Relaxed structures from a DFT study of these cases:
- an O vacancy with 2 N in place of 2 O beside it near the interface of amorphous Al2O3 on amorphous InGaZnO4
- an O vacancy near the interface of amorphous Al2O3 on amorphous InGaZnO4

They can include metastable forms and reference structures, such as a clean host or a free molecule. Learned potentials proposed many of the starting structures, and made any amorphous part.

A periodic cell (Al52Ga20In20N2O155Zn20, charge +3, net moment 1 μB), relaxed in r2SCAN:
269
Lattice="11 0 0 0 11 0 0 0 25.6374" pbc="T T T"
Ga 8.321 3.655 0.087
O 7.457 9.51 0.209
In 2.556 3.96 0.509
O 5.783 7.119 0.588
Zn 6.652 0.158 0.707
Zn 3.499 0.59 0.712
O 9.307 5.153 1.046
O 0.024 0.11 1.147
O 5.714 3.184 1.122
Ga 5.676 5.235 1.055
In 3.751 7.591 1.074
O 1.535 7.789 1.057
In 9.274 9.268 1.141
O 3.831 5.42 1.282
O 8.988 2.552 1.478
In 0.08 6.327 1.512
O 3.338 9.793 1.505
O 2.843 2.183 1.645
Zn 10.629 3.438 1.582
Zn 1.432 9.684 1.605
O 5.505 0.384 2.219
O 1.042 4.511 2.189
O 9.599 7.589 2.526
Ga 5.815 2.143 2.581
O 8.718 10.562 2.683
O 6.438 5.548 2.8
Zn 8.419 5.761 2.804
Ga 10.389 0.292 2.953
O 4.414 7.769 3.089
O 0.437 9.741 3.409
Ga 2.901 2.079 3.464
Zn 8.826 2.846 3.46
In 4.312 9.952 3.452
O 1.013 6.754 3.588
O 7.162 2.004 3.82
O 4.631 2.764 3.878
Zn 5.026 4.788 4.012
Ga 1.378 4.901 4.025
Ga 10.706 8.052 3.987
O 2.905 0.385 4.103
O 10.309 1.667 4.09
O 9.284 4.579 4.131
Zn 2.902 7.196 4.223
In 6.139 7.447 4.32
O 1.76 3.072 4.444
O 6.107 9.528 4.436
In 7.575 10.977 4.483
O 3.224 5.301 4.553
O 8.021 7.037 5.031
Zn 1.609 10.192 4.969
O 3.025 8.876 5.108
Ga 5.765 2.469 5.527
O 6.233 4.272 5.499
Zn 0.161 2.705 5.6
O 10.768 8.164 5.768
O 8.982 10.237 5.828
O 0.832 4.918 5.877
In 8.319 5.087 5.898
O 6.729 1.041 6.131
O 5.167 6.861 6.111
In 2.793 4.06 6.349
O 4.17 2.347 6.553
Zn 0.363 6.549 6.737
In 8.782 8.296 6.708
O 1.041 10.732 6.749
In 4.008 8.345 6.917
O 9.773 2.483 7.049
Zn 2.81 0.912 7.068
O 1.527 2.511 7.135
In 9.992 0.36 7.26
O 4.257 10.435 7.34
Zn 5.692 5.421 7.385
O 9.475 6.326 7.355
O 1.905 7.622 7.567
O 7.503 4.49 7.747
O 7.06 8.859 7.824
Ga 0.988 9.211 7.826
In 6.423 10.893 7.833
O 4.011 4.543 7.984
O 10.243 9.026 8.441
In 8.083 2.619 8.521
Ga 4.399 2.756 8.511
O 8.386 0.418 8.606
O 6.07 1.964 8.674
In 0.275 3.082 8.7
Zn 8.566 5.619 8.985
O 4.278 8.358 9.047
O 3.321 1.225 9.104
Ga 3.919 10.26 9.241
O 10.909 1.038 9.314
O 6.005 6.108 9.302
O 2.026 9.772 9.328
O 9.536 3.922 9.58
Zn 2.368 7.67 9.566
In 6.356 8.176 9.676
Zn 1.623 0.545 10.015
O 1.649 3.857 10.024
O 5.665 10.488 9.959
Ga 10.053 8.058 10.062
O 8.399 7.167 10.201
O 0.567 7.074 10.346
O 4.553 3.438 10.364
Ga 4.771 5.298 10.38
In 9.355 0.338 10.59
Zn 6.044 1.531 10.611
O 7.977 1.923 10.721
O 3.253 6.431 10.751
Ga 2.903 2.981 11.153
O 9.852 9.45 11.33
In 1.376 5.452 11.461
O 2.118 1.402 11.644
In 9.28 3.278 11.642
O 3.42 9.346 11.835
Zn 7.522 6.39 11.952
Ga 4.257 7.526 12.019
O 5.95 8.471 11.961
O 5.424 5.945 12.058
O 5.181 1.283 12.284
Zn 5.091 10.359 12.251
O 10.152 1.308 12.438
O 10.831 4.412 12.377
O 7.982 4.632 12.425
O 2.832 4.238 12.469
Ga 0.948 1.268 13.032
Ga 9.862 8.833 13.093
O 8.325 7.751 13.225
Ga 2.296 9.102 13.299
Zn 4.311 4.89 13.439
O 0.581 8.1 13.444
O 3.241 7.362 13.539
Ga 5.925 2.067 13.73
Ga 6.723 8.472 13.789
O 7.789 2.246 13.865
O 1.385 10.698 13.864
O 6.297 10.23 14.036
O 5.832 3.867 14.074
Al 0.071 4.131 14.095
Al 7.731 4.112 14.09
O 0.858 2.565 14.298
O 1.231 5.402 14.406
O 9.514 9.961 14.501
In 9.249 1.069 14.774
O 9.463 4.006 14.863
Al 0.765 7.013 14.866
O 7.411 5.598 15.066
O 3.102 9.296 15.075
O 5.699 7.631 15.192
O 4.062 5.72 15.331
Al 3.718 7.58 15.335
O 5.3 1.457 15.393
O 10.197 7.233 15.618
Al 1.863 10.424 15.62
Al 6.184 10.943 15.653
O 2.964 3.373 15.805
Al 5.767 5.642 15.827
Al 2.364 5.057 15.946
Al 9.75 8.993 16.006
Al 1.285 2.481 16.11
Al 8.631 6.458 16.051
O 2.038 7.021 16.09
O 7.838 0.259 16.234
O 2.144 0.973 16.29
O 8.134 8.23 16.299
O 10.424 1.857 16.351
Al 4.511 2.765 16.392
O 0.396 9.65 16.371
O 0.573 4.164 16.514
Al 9.764 3.555 16.719
O 5.674 4.088 16.811
O 5.524 9.781 16.777
Al 6.446 8.198 16.91
O 8.026 2.801 17.205
O 8.89 5.143 17.242
O 4.083 7.713 17.293
O 6.62 6.368 17.363
Al 7.239 4.315 17.622
O 2.654 10.151 17.705
Al 7.902 1.148 17.765
O 2.542 5.189 17.788
Al 4.168 9.375 17.809
O 4.212 1.897 17.888
Al 2.616 6.919 18.005
Al 2.576 1.023 18.146
Al 0.9 9.585 18.089
O 1.441 2.461 18.151
Al 1.079 4.297 18.425
O 6.461 0.54 18.627
O 10.2 3.443 18.632
O 1.33 7.97 18.628
O 10.12 9.066 18.58
O 6.762 8.489 18.686
O 9.297 0.829 18.803
O 0.772 0.146 18.947
Al 10.859 1.79 18.886
O 0.057 5.729 18.889
Al 7.188 6.771 19.106
Al 9.423 5.009 19.299
Al 10.62 7.416 19.275
Al 5.059 1.484 19.401
O 7.462 4.696 19.35
O 8.899 6.803 19.447
O 4.587 9.377 19.575
Al 6.405 9.982 19.707
Al 9.493 10.305 19.679
O 3.342 0.846 19.88
O 3.262 6.873 19.851
O 1.821 4.188 20.227
O 5.842 6.328 20.21
O 5.939 2.781 20.352
O 7.976 10.223 20.489
Al 4.902 7.778 20.585
O 0.41 1.819 20.668
Al 6.11 4.597 20.709
Al 0.955 0.069 20.806
Al 2.974 5.374 20.822
O 2.11 9.678 20.751
O 5.568 0.32 20.897
Al 3.776 10.431 20.932
O 0.2 7.465 20.973
Al 2.023 7.882 21.007
O 9.754 4.737 21.103
O 10.402 10.294 21.168
O 6.252 8.702 21.378
Al 1.311 3.044 21.476
O 4.345 4.492 21.505
Al 6.472 1.691 21.692
Al 0.182 5.798 21.814
O 3.735 8.25 21.863
O 1.99 6.26 22.002
Al 7.585 9.556 22.051
O 8.181 2.156 22.191
O 7.18 4.741 22.216
Al 8.751 3.881 22.283
O 2.664 2.361 22.459
O 1.071 0.112 22.642
O 0.635 4.109 22.683
O 3.852 10.864 22.761
Al 4.077 3.36 22.858
O 9.009 9.047 22.944
Al 10.554 10.171 22.974
O 7.041 0.013 23.087
O 5.556 2.384 23.062
Al 2.474 0.798 23.325
O 10.335 6.184 23.363
O 5.178 6.334 23.414
Al 4.275 7.767 23.446
Al 8.319 1.221 23.728
Al 6.692 5.653 23.662
Al 5.324 10.738 23.715
Al 9.332 7.527 23.794
O 9.254 3.839 24.041
O 9.927 0.554 24.148
O 5.408 9.022 24.144
Al 10.957 4.483 24.249
O 7.693 7.059 24.204
N 0.244 8.79 24.285
O 4.001 3.487 24.632
O 3.046 7.698 24.648
Al 1.367 7.377 24.904
O 2 0.746 24.992
Al 5.637 2.618 24.973
O 5.096 0.78 25.138
O 7.423 1.933 25.071
O 6.72 4.567 25.097
Al 6.604 8.157 25.129
O 1.064 5.584 25.22
N 10.366 8.21 25.239
Al 0.302 1.157 25.306
O 0.442 2.979 25.39

A periodic cell (Al52Ga20In20N2O155Zn20, charge -1, net moment 1 μB), relaxed in r2SCAN:
269
Lattice="11 0 0 0 11 0 0 0 25.6374" pbc="T T T"
Ga 8.374 3.872 0.258
O 7.611 9.56 0.296
N 0.206 9.847 0.265
In 2.626 3.994 0.511
O 5.824 7.261 0.574
Zn 6.917 0.31 0.704
Zn 3.531 0.557 0.72
O 1.474 7.629 0.926
Ga 5.752 5.378 1.045
O 9.13 5.452 1.022
In 3.709 7.619 1.012
O 5.814 3.293 1.151
O 3.895 5.489 1.236
In 9.422 9.286 1.188
In 0.117 6.119 1.324
O 9.069 2.8 1.592
Zn 10.988 2.921 1.605
O 3.319 9.812 1.619
O 3.104 2.24 1.651
O 0.405 1.034 1.784
Zn 1.414 9.652 1.793
O 1.044 4.415 2.21
O 5.793 0.353 2.356
O 9.652 7.612 2.527
Ga 5.807 2.19 2.564
O 8.79 10.752 2.575
O 6.448 5.609 2.827
Zn 8.484 5.878 2.89
O 4.36 7.738 3.056
Ga 10.421 0.364 3.163
Ga 2.864 2.065 3.451
Zn 8.864 2.932 3.512
O 0.423 9.757 3.531
In 4.288 9.924 3.495
O 1.034 6.73 3.569
O 7.162 2.157 3.823
O 4.606 2.755 3.887
Zn 5.021 4.768 3.961
Ga 1.378 4.889 4.002
Ga 10.732 8.015 3.991
O 2.93 0.4 4.171
O 9.37 4.632 4.213
Zn 2.881 7.163 4.179
In 7.383 10.99 4.189
In 6.071 7.384 4.313
O 1.698 3.04 4.437
O 10.13 1.556 4.529
O 6.032 9.451 4.49
O 3.226 5.259 4.553
O 7.961 6.967 5.023
O 2.964 8.837 5.102
Zn 1.631 10.218 5.053
Ga 5.725 2.489 5.499
O 6.183 4.297 5.512
O 8.794 10.102 5.509
Zn 0.144 2.994 5.695
O 10.686 8.135 5.785
O 0.867 4.966 5.888
In 8.299 5.045 5.944
O 6.601 0.967 5.969
O 5.085 6.866 6.13
In 2.81 4.095 6.398
In 9.795 0.589 6.516
O 4.152 2.376 6.593
In 8.688 8.284 6.631
O 0.855 10.785 6.748
Zn 0.292 6.557 6.787
In 3.871 8.311 6.93
Zn 2.727 0.975 7.1
O 9.735 2.674 7.057
O 1.502 2.581 7.205
O 4.132 10.426 7.307
Zn 5.666 5.431 7.367
O 9.414 6.328 7.412
O 1.752 7.705 7.624
In 6.336 10.855 7.68
O 7.426 4.455 7.769
O 7.039 8.855 7.828
Ga 0.818 9.318 7.902
O 8.422 0.443 8.144
O 4.015 4.55 8.059
In 8.063 2.574 8.496
Ga 4.399 2.736 8.559
O 10.113 9.055 8.619
O 6.058 1.894 8.662
In 0.23 3.073 8.823
Zn 8.511 5.53 9.024
O 4.184 8.347 9.048
O 3.298 1.202 9.126
Ga 3.853 10.249 9.212
O 5.945 6.129 9.273
O 1.942 9.787 9.366
O 10.908 1.144 9.585
Zn 2.264 7.631 9.59
O 9.398 3.817 9.65
In 6.295 8.171 9.67
O 5.646 10.423 9.852
O 1.718 3.9 10.002
In 9.323 10.91 9.984
Zn 1.611 0.538 10.132
Ga 9.991 7.894 10.127
O 8.325 7.064 10.242
Ga 4.692 5.285 10.305
O 4.548 3.416 10.393
O 0.506 6.936 10.389
Zn 6.075 1.299 10.581
O 8.03 1.483 10.602
O 3.206 6.407 10.756
Ga 2.885 2.986 11.186
O 9.782 9.358 11.306
In 1.253 5.343 11.587
O 2.174 1.389 11.731
In 9.18 2.83 11.671
Zn 7.52 6.234 11.948
O 3.366 9.336 11.857
O 5.439 5.912 12.005
Ga 4.22 7.496 11.979
O 5.882 8.478 11.959
O 10.951 3.689 12.148
O 5.195 1.226 12.277
O 8.112 4.488 12.399
Zn 5.001 10.322 12.358
O 2.84 4.218 12.528
O 10.126 1.119 12.801
Ga 0.953 1.265 13.09
Ga 9.786 8.872 13.084
O 8.287 7.697 13.203
Ga 2.266 9.087 13.336
Zn 4.353 4.888 13.406
O 0.538 8.221 13.439
O 3.252 7.3 13.509
Ga 5.895 2.027 13.738
O 0.619 5.548 13.677
O 7.751 2.158 13.838
Ga 6.679 8.404 13.755
Al 0.002 3.946 13.895
O 1.493 10.725 13.939
O 5.859 3.839 14.045
Al 7.758 4.022 14.06
O 6.249 10.163 14.058
O 1.027 2.591 14.342
O 9.463 9.878 14.565
Al 0.644 6.928 14.673
In 9.28 1.004 14.781
O 9.479 3.83 14.824
O 7.46 5.527 15.038
O 3.07 9.18 15.115
O 5.713 7.559 15.192
Al 3.643 7.458 15.32
O 5.298 1.405 15.423
O 4.114 5.64 15.353
O 10.193 7.178 15.624
Al 1.906 10.386 15.68
Al 6.181 10.884 15.667
Al 5.816 5.577 15.808
O 1.97 6.718 15.769
O 3.052 3.341 15.895
Al 9.787 8.924 16.032
Al 1.37 2.471 16.116
Al 2.479 5.003 16.126
Al 8.629 6.422 16.059
O 7.827 0.213 16.236
O 2.209 0.945 16.34
O 8.156 8.18 16.333
O 10.516 1.826 16.374
O 0.692 4.209 16.413
O 0.414 9.616 16.392
Al 4.551 2.671 16.492
Al 9.822 3.507 16.663
O 5.714 4.013 16.809
O 5.5 9.706 16.765
Al 6.469 8.155 16.887
O 8.058 2.724 17.185
O 8.897 5.059 17.19
O 6.617 6.325 17.34
O 3.956 7.633 17.275
Al 7.266 4.218 17.625
O 2.671 10.087 17.702
Al 7.885 1.086 17.774
Al 4.166 9.283 17.822
O 2.586 5.181 17.895
O 4.211 1.845 18.009
O 1.495 2.471 18.145
Al 0.929 9.511 18.107
Al 2.567 0.954 18.209
Al 2.739 6.855 18.334
O 10.248 3.411 18.525
Al 1.107 4.27 18.473
O 6.437 0.508 18.623
O 1.331 7.87 18.568
O 10.15 9.034 18.592
O 9.324 0.775 18.749
O 6.733 8.455 18.662
Al 10.875 1.747 18.782
O 0.067 5.674 18.843
O 0.831 0.122 18.895
Al 7.176 6.743 19.089
Al 9.421 4.954 19.206
Al 10.629 7.351 19.225
O 7.456 4.63 19.331
O 8.897 6.745 19.276
Al 5.045 1.413 19.535
O 4.548 9.309 19.584
Al 6.37 9.934 19.737
Al 9.485 10.275 19.676
O 3.492 6.739 19.93
O 3.254 0.707 19.983
O 1.836 4.234 20.301
O 5.955 6.328 20.3
O 5.909 2.77 20.463
O 7.964 10.243 20.457
O 0.442 1.837 20.552
Al 4.897 7.729 20.677
Al 0.988 0.108 20.785
Al 6.145 4.591 20.784
O 5.575 0.298 20.903
O 9.766 4.619 20.936
O 1.952 9.57 20.904
Al 2.942 5.456 20.986
O 10.917 7.349 20.976
Al 3.69 10.214 21.053
O 10.416 10.349 21.125
O 6.28 8.727 21.337
Al 1.335 2.989 21.456
O 4.352 4.579 21.64
Al 6.574 1.662 21.797
Al 0.07 5.649 21.769
Al 1.362 8.083 21.814
O 3.807 8.41 21.938
O 1.823 6.301 22.059
Al 7.502 9.715 22.076
O 8.229 2.369 22.218
O 7.199 4.874 22.288
Al 8.846 4.16 22.378
O 2.69 2.42 22.509
O 1.042 0.293 22.608
O 0.514 3.978 22.64
O 3.868 10.918 22.815
Al 4.131 3.368 22.912
O 8.913 9.211 22.931
Al 10.521 10.232 22.944
O 7.007 0.21 22.997
O 5.587 2.384 23.131
O 9.839 5.904 23.075
Al 9.558 7.613 23.347
Al 2.471 0.836 23.353
N 0.335 8.498 23.394
O 5.216 6.581 23.541
Al 4.338 8.057 23.552
Al 6.759 5.87 23.703
Al 8.629 1.708 23.841
Al 5.377 10.935 23.75
O 9.948 0.576 24.151
O 9.312 3.549 24.161
O 7.868 7.229 24.182
O 5.592 9.216 24.158
Al 0.105 3.934 24.328
O 4.077 3.532 24.67
O 3.033 8.301 24.692
O 2.133 0.537 25.016
Al 5.708 2.67 25.035
Al 1.267 8.558 24.974
O 6.79 4.712 25.105
Al 6.757 8.274 25.132
O 7.478 1.996 25.177
O 0.997 5.128 25.245
O 5.174 0.853 25.259
O 0.543 2.556 25.326
Al 0.392 0.723 25.527

A periodic cell (Al52Ga20In20N2O155Zn20), relaxed in r2SCAN:
269
Lattice="11 0 0 0 11 0 0 0 25.6374" pbc="T T T"
Ga 8.344 3.851 0.243
N 0.15 9.802 0.223
O 7.504 9.521 0.317
In 2.61 3.965 0.524
O 5.682 7.213 0.593
Zn 6.869 0.315 0.674
Zn 3.507 0.548 0.712
O 9.043 5.452 1.014
O 1.403 7.596 1.043
In 3.603 7.58 1.046
Ga 5.675 5.335 1.067
In 9.357 9.262 1.144
O 5.801 3.295 1.172
O 3.825 5.447 1.348
In 0.04 6.072 1.368
O 9.062 2.799 1.593
Zn 10.982 2.864 1.599
O 3.281 9.8 1.632
O 3.073 2.218 1.674
O 0.373 0.973 1.771
Zn 1.371 9.694 1.751
O 0.974 4.377 2.255
O 5.773 0.341 2.371
O 9.602 7.597 2.524
Ga 5.777 2.176 2.568
O 8.748 10.718 2.564
O 6.396 5.616 2.845
Zn 8.42 5.866 2.887
O 4.306 7.727 3.083
Ga 10.373 0.335 3.152
Ga 2.845 2.045 3.47
Zn 8.841 2.924 3.501
O 0.389 9.741 3.519
In 4.246 9.907 3.498
O 0.979 6.696 3.624
O 7.138 2.151 3.827
O 4.584 2.743 3.898
Zn 4.967 4.757 3.958
Ga 1.337 4.863 4.029
Ga 10.692 8.009 3.975
O 2.909 0.388 4.208
O 9.317 4.628 4.214
Zn 2.823 7.15 4.193
In 7.34 10.975 4.169
In 6.023 7.374 4.314
O 10.106 1.532 4.522
O 1.689 3.018 4.47
O 5.988 9.442 4.504
O 3.185 5.247 4.582
O 7.914 6.966 5.024
Zn 1.586 10.2 5.04
O 2.918 8.823 5.117
Ga 5.72 2.482 5.494
O 6.152 4.297 5.513
O 8.754 10.09 5.498
Zn 0.135 2.948 5.709
O 10.648 8.13 5.773
O 0.831 4.93 5.921
In 8.257 5.048 5.937
O 6.605 0.964 5.971
O 5.058 6.858 6.139
In 2.79 4.066 6.4
In 9.761 0.564 6.505
O 4.151 2.359 6.596
In 8.663 8.274 6.619
O 0.818 10.77 6.736
Zn 0.267 6.553 6.764
In 3.846 8.306 6.926
Zn 2.735 0.956 7.093
O 9.729 2.636 7.06
O 1.499 2.545 7.216
O 4.122 10.415 7.299
Zn 5.64 5.416 7.366
O 9.385 6.322 7.397
O 1.726 7.701 7.615
In 6.334 10.84 7.666
O 7.415 4.438 7.763
O 7.023 8.837 7.812
Ga 0.802 9.316 7.898
O 3.995 4.535 8.047
O 8.418 0.419 8.152
In 8.065 2.561 8.495
Ga 4.403 2.728 8.553
O 10.099 9.05 8.606
O 6.063 1.884 8.651
In 0.231 3.053 8.83
Zn 8.501 5.517 9.017
O 4.173 8.34 9.038
O 3.315 1.183 9.13
Ga 3.856 10.239 9.209
O 5.929 6.12 9.266
O 1.937 9.779 9.353
O 10.931 1.117 9.559
O 9.401 3.809 9.636
Zn 2.25 7.631 9.581
In 6.282 8.159 9.656
O 5.669 10.399 9.812
O 1.72 3.891 9.993
In 9.34 10.919 9.992
Zn 1.629 0.525 10.141
Ga 9.979 7.889 10.11
O 8.309 7.069 10.216
Ga 4.686 5.286 10.322
O 4.556 3.417 10.376
O 0.49 6.928 10.362
Zn 6.089 1.275 10.553
O 8.043 1.485 10.591
O 3.199 6.421 10.754
Ga 2.898 2.985 11.177
O 9.77 9.354 11.285
In 1.265 5.348 11.568
O 2.189 1.392 11.726
In 9.17 2.837 11.69
O 3.382 9.365 11.838
Zn 7.513 6.261 11.941
O 5.895 8.48 11.945
O 5.432 5.926 12.003
Ga 4.223 7.509 11.977
O 10.931 3.734 12.139
O 5.226 1.216 12.243
O 8.111 4.519 12.372
Zn 5.016 10.321 12.374
O 2.869 4.232 12.498
O 10.154 1.114 12.76
Ga 0.972 1.277 13.091
Ga 9.81 8.88 13.069
O 8.303 7.714 13.185
Ga 2.293 9.133 13.337
Zn 4.372 4.874 13.417
O 0.57 8.246 13.4
O 3.261 7.355 13.511
Ga 5.952 2.021 13.689
O 0.695 5.565 13.664
O 7.811 2.189 13.779
Ga 6.702 8.417 13.756
Al 0.013 3.988 13.886
O 5.884 3.824 13.999
Al 7.761 4.064 14.04
O 6.267 10.174 14.049
O 1.508 10.747 13.957
O 1.032 2.625 14.313
O 9.491 9.891 14.543
Al 0.7 6.958 14.64
In 9.31 1.013 14.754
O 9.485 3.912 14.812
O 7.459 5.578 15.006
O 3.104 9.224 15.124
O 5.74 7.6 15.207
O 4.145 5.685 15.327
Al 3.674 7.502 15.317
O 5.336 1.426 15.369
O 10.23 7.204 15.556
Al 1.932 10.417 15.711
Al 6.201 10.904 15.659
O 3.079 3.383 15.831
Al 5.841 5.673 15.825
O 2.001 6.764 15.776
Al 8.68 6.436 16.001
Al 9.829 8.938 16.006
Al 1.384 2.512 16.088
Al 2.515 5.037 16.095
O 7.85 0.251 16.204
O 2.23 0.998 16.317
O 10.518 1.872 16.319
O 8.211 8.19 16.329
Al 4.601 2.733 16.404
O 0.726 4.254 16.385
O 0.42 9.661 16.416
Al 9.817 3.543 16.646
O 5.75 4.077 16.757
O 5.549 9.723 16.782
Al 6.541 8.188 16.928
O 8.071 2.77 17.182
O 8.899 5.114 17.18
O 3.978 7.659 17.29
O 6.637 6.372 17.362
Al 7.28 4.276 17.614
Al 7.922 1.121 17.747
O 2.683 10.146 17.68
Al 4.173 9.324 17.8
O 4.284 1.918 17.912
O 2.628 5.21 17.874
O 1.507 2.514 18.125
Al 0.933 9.574 18.142
Al 2.625 1.048 18.177
Al 2.721 6.885 18.282
Al 1.102 4.333 18.4
O 10.278 3.434 18.478
O 6.477 0.533 18.592
O 1.366 7.93 18.563
O 10.169 9.026 18.649
O 9.347 0.777 18.723
O 0.019 5.73 18.748
O 6.843 8.472 18.693
Al 10.896 1.763 18.793
O 0.841 0.18 18.934
Al 7.218 6.729 19.147
O 7.449 4.699 19.325
Al 9.447 4.946 19.261
Al 10.671 7.363 19.324
Al 5.102 1.482 19.453
O 4.605 9.327 19.549
O 8.932 6.726 19.552
Al 6.411 9.972 19.696
Al 9.483 10.289 19.688
O 3.377 0.852 19.872
O 3.255 6.87 20.032
O 1.68 4.34 20.235
O 5.823 6.322 20.214
O 5.947 2.776 20.43
O 7.963 10.315 20.482
O 0.348 1.863 20.623
Al 4.943 7.791 20.677
O 2.113 9.735 20.717
Al 6.057 4.582 20.771
Al 0.939 0.134 20.857
O 5.57 0.306 20.863
O 9.792 4.179 20.878
O 0.368 7.422 20.963
Al 3.803 10.456 20.971
Al 2.857 5.368 21.05
Al 2.101 7.985 21.146
O 10.41 10.272 21.146
Al 0.462 3.505 21.205
O 6.308 8.715 21.346
O 4.289 4.491 21.592
Al 6.531 1.693 21.829
O 3.794 8.465 21.891
Al 7.466 9.767 22.076
O 8.162 2.39 22.271
O 7.104 4.892 22.251
O 2.159 6.448 22.279
Al 8.807 4.279 22.352
Al 0.346 6.402 22.512
O 1.037 0.007 22.695
O 2.522 2.432 22.717
O 0.558 4.395 22.73
O 9.537 5.982 22.768
O 3.839 10.977 22.776
Al 3.983 3.314 22.934
O 6.906 0.194 23.015
O 8.826 9.192 22.968
Al 10.476 10.06 22.963
O 5.516 2.412 23.13
Al 2.393 0.832 23.366
O 5.063 6.552 23.502
Al 9.214 7.547 23.488
Al 4.16 8.007 23.551
Al 6.581 5.816 23.687
N 0.016 7.98 23.659
Al 8.649 1.746 23.845
Al 5.292 10.924 23.771
O 9.92 0.548 24.135
O 9.343 3.594 24.144
O 7.638 7.185 24.249
O 5.404 9.192 24.202
Al 0.149 3.89 24.337
O 4.08 3.607 24.704
O 2.878 8.228 24.71
O 2.108 0.49 25.043
Al 5.695 2.723 25.008
Al 1.119 8.38 25.036
O 6.713 4.664 25.083
O 7.478 2.025 25.177
Al 6.57 8.271 25.176
O 5.159 0.876 25.273
O 0.526 2.509 25.325
O 0.95 5.11 25.309
Al 0.362 0.67 25.489
